Relaxed point defects in Ni3P2O8 (P21/c)

Each is one defect in a periodic cell, named by the atoms that it adds and removes. Nearby atoms may have rearranged, and its site needn't be the most stable one. Unless it was free, the lattice is the bulk crystal's, which may come from another functional.

One O vacancy (Ni24O63P16, net moment 16 μB), relaxed in r2SCAN+U:
103
Lattice="5.8326 -9.4102 0.0025 0 -18.8205 0 -17.3046 18.8205 -10.1249" pbc="T T T"
Ni -11.457 -4.705 -10.11
O -15.78 12.665 -9.71
O -15.882 -1.452 -9.644
O -15.883 3.253 -9.642
O -15.884 7.958 -9.638
P -12.934 -2.713 -9.158
P -12.914 1.996 -9.182
P -12.913 6.664 -9.181
O -12.835 -5.906 -9.081
O -12.838 -1.193 -9.098
O -12.802 3.515 -9.118
O -12.827 8.188 -9.109
P -12.935 11.394 -9.139
O -11.696 -3.453 -8.475
O -11.679 1.256 -8.5
O -11.675 5.929 -8.496
O -11.69 10.649 -8.485
O -14.116 -3.291 -8.367
O -14.097 1.427 -8.384
O -14.102 6.104 -8.383
O -14.108 10.817 -8.34
Ni -10.003 2.307 -7.867
Ni -10 -7.122 -7.842
Ni -10.001 -2.414 -7.838
Ni -10.012 6.993 -7.835
Ni -7.189 -4.771 -7.356
Ni -7.193 -9.457 -7.348
Ni -7.193 -0.08 -7.347
Ni -7.202 4.648 -7.345
O -8.916 -10.349 -6.821
O -8.919 -5.645 -6.822
O -8.923 -0.943 -6.817
O -8.929 3.767 -6.812
O -11.34 -5.808 -6.701
O -11.345 -1.098 -6.704
O -11.352 3.596 -6.7
O -11.339 8.296 -6.701
O -10.197 -3.546 -6.09
O -10.202 1.161 -6.097
O -10.209 5.856 -6.084
O -10.194 10.56 -6.093
P -10.099 -5.067 -6.03
P -10.104 -0.358 -6.027
P -10.114 4.334 -6.02
P -10.098 9.038 -6.023
O -7.166 -8.492 -5.532
O -7.169 -3.826 -5.519
O -7.144 0.899 -5.55
O -7.16 5.619 -5.55
Ni -5.753 -11.745 -5.062
Ni -5.745 -2.361 -5.051
Ni -5.733 2.35 -5.062
Ni -5.754 -7.055 -5.039
O -4.319 -15.009 -4.579
O -4.328 -10.31 -4.58
O -4.345 -5.611 -4.573
O -4.324 -0.91 -4.578
P -1.373 -18.432 -4.08
P -1.394 -13.759 -4.069
P -1.375 -9.042 -4.1
P -1.401 -4.333 -4.107
O -1.299 -19.957 -4.02
O -1.332 -15.281 -3.964
O -1.282 -10.564 -4.028
O -1.281 -5.852 -4.035
O -0.134 -17.713 -3.414
O -0.151 -13.019 -3.402
O -0.131 -8.306 -3.426
O -0.164 -3.588 -3.42
O -2.571 -13.185 -3.26
O -2.55 -8.457 -3.308
O -2.58 -3.762 -3.317
O -2.565 0.965 -3.286
Ni -4.34 -13.991 -2.82
Ni -4.282 -9.333 -2.779
Ni -4.295 -4.656 -2.765
Ni -4.283 0.053 -2.769
Ni -1.455 -11.692 -2.271
Ni -1.425 -6.977 -2.288
Ni -1.463 -2.291 -2.283
Ni -1.701 -16.355 -2.184
O 2.664 -20.206 -1.752
O 2.638 -15.537 -1.765
O 2.659 -10.827 -1.745
O 0.414 -5.944 -1.732
O 0.239 -20.073 -1.645
O 0.207 -15.369 -1.626
O 0.238 -10.671 -1.64
P 1.703 -6.715 -1.051
P 1.487 -20.795 -0.966
O 1.369 -17.627 -1.022
P 1.456 -16.105 -0.965
O 1.384 -12.923 -1.018
P 1.478 -11.402 -0.954
O 1.39 -8.24 -1.047
O 1.412 -3.498 -1.049
O 4.429 -22.079 -0.475
O 4.445 -17.355 -0.503
O 4.46 -12.697 -0.498
O 4.408 -7.958 -0.465
Ni 0.003 -18.826 -0.005
Ni 0.027 -9.394 -0.015
Ni 0.084 -4.748 -0.034
